Relaxed structures: Fm-3m Xe(100) on I-42m Ag2ZnSnS4(001)

8 cells of Xe(100) on 5 of Ag2ZnSnS4(001), with [010] along [120]; the film is strained by −0.4% and −0.4% in the plane and +1.2% along its normal. The learned potential PET-MAD placed the film on the substrate, for up to three pairs of terminations. DFT then relaxed up to 6 Å on each side of the interface, with the rest of the substrate held and the rest of the film rigid, and the same atoms of each slab alone.

The interface (Ag40S80Sn20Xe48Zn20), relaxed in r2SCAN+rVV10:
208
Lattice="5.4507 10.9014 0 -10.9014 5.4507 0 0 0 56" pbc="T T F"
Ag -8.185 5.455 7.467
Ag -2.735 5.455 7.467
Ag 2.716 5.455 7.467
Ag -2.735 10.906 7.467
Ag 2.716 10.906 7.467
S -6.593 3.839 7.874
S -1.142 3.839 7.874
S -9.771 7.076 7.879
S -4.321 7.076 7.879
S 1.13 7.076 7.879
S -6.593 9.29 7.874
S -1.142 9.29 7.874
S 4.308 9.29 7.874
S -4.321 12.526 7.879
S 1.13 12.526 7.879
Sn -0.003 0.004 9.324
Zn -2.727 2.728 9.265
Sn -5.453 5.455 9.324
Sn -0.003 5.455 9.324
Zn -8.178 8.178 9.265
Zn -2.727 8.179 9.265
Zn 2.724 8.178 9.265
Sn -5.453 10.905 9.324
Sn -0.003 10.905 9.324
Zn -2.727 13.629 9.265
S -1.425 1.396 10.714
S -4.029 4.066 10.713
S 1.422 4.066 10.713
S -6.876 6.847 10.714
S -1.426 6.847 10.714
S -4.029 9.516 10.713
S 1.422 9.516 10.713
S -6.876 12.297 10.714
S -1.426 12.297 10.714
S -4.029 14.967 10.713
Ag -5.451 2.725 12.355
Ag 0 2.725 12.355
Ag -8.176 5.451 12.355
Ag -2.725 5.451 12.355
Ag 2.725 5.451 12.355
Ag -5.451 8.176 12.355
Ag 0 8.176 12.355
Ag -2.725 10.901 12.355
Ag 2.725 10.901 12.355
Ag -5.451 13.627 12.355
S -6.779 4.122 13.994
S -1.328 4.122 13.994
S -9.573 6.779 13.994
S -4.122 6.779 13.994
S 1.328 6.779 13.994
S -6.779 9.573 13.994
S -1.328 9.573 13.994
S 4.122 9.573 13.994
S -4.122 12.23 13.994
S 1.328 12.23 13.994
Zn 0 0 15.393
Sn -2.725 2.725 15.393
Zn -5.451 5.451 15.393
Zn 0 5.451 15.393
Sn -8.176 8.176 15.393
Sn -2.725 8.176 15.393
Sn 2.725 8.176 15.393
Zn -5.451 10.901 15.393
Zn 0 10.901 15.393
Sn -2.725 13.627 15.393
S -1.328 1.328 16.792
S -4.122 4.122 16.792
S 1.328 4.122 16.792
S -6.779 6.779 16.792
S -1.328 6.779 16.792
S -4.122 9.573 16.792
S 1.328 9.573 16.792
S -6.779 12.23 16.792
S -1.328 12.23 16.792
S -4.122 15.024 16.792
Ag -5.451 2.725 18.431
Ag 0 2.725 18.431
Ag -8.176 5.451 18.431
Ag -2.725 5.451 18.431
Ag 2.725 5.451 18.431
Ag -5.451 8.176 18.431
Ag 0 8.176 18.431
Ag -2.725 10.901 18.431
Ag 2.725 10.901 18.431
Ag -5.451 13.627 18.431
S -6.848 4.054 20.07
S -1.397 4.054 20.07
S -9.504 6.848 20.07
S -4.054 6.848 20.07
S 1.397 6.848 20.07
S -6.848 9.504 20.07
S -1.397 9.504 20.07
S 4.054 9.504 20.07
S -4.054 12.298 20.07
S 1.397 12.298 20.07
Sn 0 0 21.469
Zn -2.725 2.725 21.469
Sn -5.451 5.451 21.469
Sn 0 5.451 21.469
Zn -8.176 8.176 21.469
Zn -2.725 8.176 21.469
Zn 2.725 8.176 21.469
Sn -5.451 10.901 21.469
Sn 0 10.901 21.469
Zn -2.725 13.627 21.469
S -1.397 1.397 22.868
S -4.054 4.054 22.868
S 1.397 4.054 22.868
S -6.848 6.848 22.868
S -1.397 6.848 22.868
S -4.054 9.504 22.868
S 1.397 9.504 22.868
S -6.848 12.298 22.868
S -1.397 12.298 22.868
S -4.054 14.955 22.868
Ag -5.451 2.725 24.507
Ag 0 2.725 24.507
Ag -8.176 5.451 24.507
Ag -2.725 5.451 24.507
Ag 2.725 5.451 24.507
Ag -5.451 8.176 24.507
Ag 0 8.176 24.507
Ag -2.725 10.901 24.507
Ag 2.725 10.901 24.507
Ag -5.451 13.627 24.507
S -6.753 4.11 26.154
S -1.318 4.1 26.153
S -9.603 6.785 26.152
S -4.163 6.774 26.155
S 1.305 6.79 26.153
S -6.752 9.565 26.156
S -1.309 9.557 26.153
S 4.141 9.554 26.157
S -4.161 12.23 26.153
S 1.295 12.236 26.158
Sn -8.178 8.175 27.539
Sn -2.737 8.166 27.536
Sn -2.735 13.623 27.532
Sn -2.736 2.716 27.556
Zn -5.457 5.442 27.615
Zn -0.008 5.445 27.578
Sn 2.722 8.173 27.557
Zn -5.46 10.9 27.614
Zn -0.008 10.896 27.601
Zn 5.445 10.894 27.596
S -1.585 1.102 28.99
S -3.878 4.324 29.009
S 1.569 4.338 28.97
S -7.041 6.569 28.99
S -1.587 6.551 28.968
S -3.876 9.77 28.986
S 1.571 9.784 28.995
S -7.039 12.016 29.01
S -1.595 12.016 28.974
S -3.876 15.229 28.976
Ag -0.006 2.725 29.517
Ag -0.011 8.164 29.518
Ag -5.457 8.169 29.57
Ag -5.445 13.613 29.568
Ag -0.024 13.631 29.562
Xe -7.042 4.622 32.373
Xe -3.412 7.181 32.403
Xe -7.608 9.039 32.433
Xe 4.719 9.963 32.429
Xe -4.041 11.614 32.365
Xe 0.502 11.7 32.445
Xe -1.368 3.384 32.528
Xe 1.198 7.332 32.522
Xe -4.204 4.007 35.706
Xe -9.65 6.746 35.667
Xe -1.472 9.466 35.679
Xe -6.877 12.17 35.712
Xe -5.538 8.106 35.934
Xe 2.62 10.798 35.939
Xe -2.818 13.567 35.902
Xe -0.108 5.376 35.962
Xe -1.46 2.655 38.92
Xe -6.911 5.381 38.92
Xe -2.823 6.743 38.92
Xe 1.265 8.106 38.92
Xe -8.274 9.469 38.92
Xe -4.186 10.832 38.92
Xe -0.098 12.194 38.92
Xe -5.548 14.92 38.92
Xe -4.186 4.018 42.018
Xe -0.098 5.381 42.018
Xe -9.636 6.743 42.018
Xe -5.548 8.106 42.018
Xe -1.46 9.469 42.018
Xe 2.628 10.832 42.018
Xe -6.911 12.194 42.018
Xe -2.823 13.557 42.018
Xe -1.469 2.648 45.193
Xe -6.92 5.374 45.193
Xe -2.832 6.736 45.193
Xe 1.256 8.099 45.193
Xe -8.282 9.462 45.193
Xe -4.194 10.824 45.193
Xe -0.106 12.187 45.193
Xe -5.557 14.912 45.193
Xe -4.203 4.025 48.376
Xe -0.115 5.388 48.376
Xe -9.653 6.75 48.376
Xe -5.565 8.113 48.376
Xe -1.477 9.476 48.376
Xe 2.611 10.838 48.376
Xe -6.928 12.201 48.376
Xe -2.84 13.564 48.376

The strained slab of Fm-3m Xe(100) alone (Xe48), relaxed in r2SCAN+rVV10:
48
Lattice="5.4507 10.9014 0 -10.9014 5.4507 0 0 0 28.8" pbc="T T F"
Xe -1.474 2.637 6.504
Xe -6.925 5.363 6.504
Xe -2.836 6.726 6.504
Xe 1.251 8.089 6.504
Xe -8.287 9.451 6.504
Xe -4.199 10.813 6.504
Xe -0.111 12.176 6.504
Xe -5.562 14.902 6.504
Xe -4.2 4.021 9.686
Xe -0.112 5.386 9.686
Xe -9.651 6.746 9.686
Xe -5.562 8.111 9.686
Xe -1.475 9.471 9.686
Xe 2.614 10.836 9.686
Xe -6.925 12.197 9.686
Xe -2.838 13.561 9.686
Xe -1.461 2.653 12.841
Xe -6.912 5.378 12.841
Xe -2.824 6.741 12.841
Xe 1.264 8.103 12.841
Xe -8.275 9.466 12.841
Xe -4.187 10.829 12.841
Xe -0.099 12.191 12.841
Xe -5.549 14.917 12.841
Xe -4.187 4.015 15.939
Xe -0.099 5.378 15.939
Xe -9.637 6.741 15.939
Xe -5.549 8.103 15.939
Xe -1.461 9.466 15.939
Xe 2.627 10.829 15.939
Xe -6.912 12.191 15.939
Xe -2.824 13.554 15.939
Xe -1.47 2.645 19.114
Xe -6.921 5.371 19.114
Xe -2.833 6.733 19.114
Xe 1.255 8.096 19.114
Xe -8.283 9.459 19.114
Xe -4.195 10.821 19.114
Xe -0.107 12.184 19.114
Xe -5.558 14.909 19.114
Xe -4.204 4.022 22.296
Xe -0.116 5.385 22.296
Xe -9.654 6.748 22.296
Xe -5.566 8.11 22.296
Xe -1.478 9.473 22.296
Xe 2.61 10.836 22.296
Xe -6.929 12.198 22.296
Xe -2.841 13.561 22.296
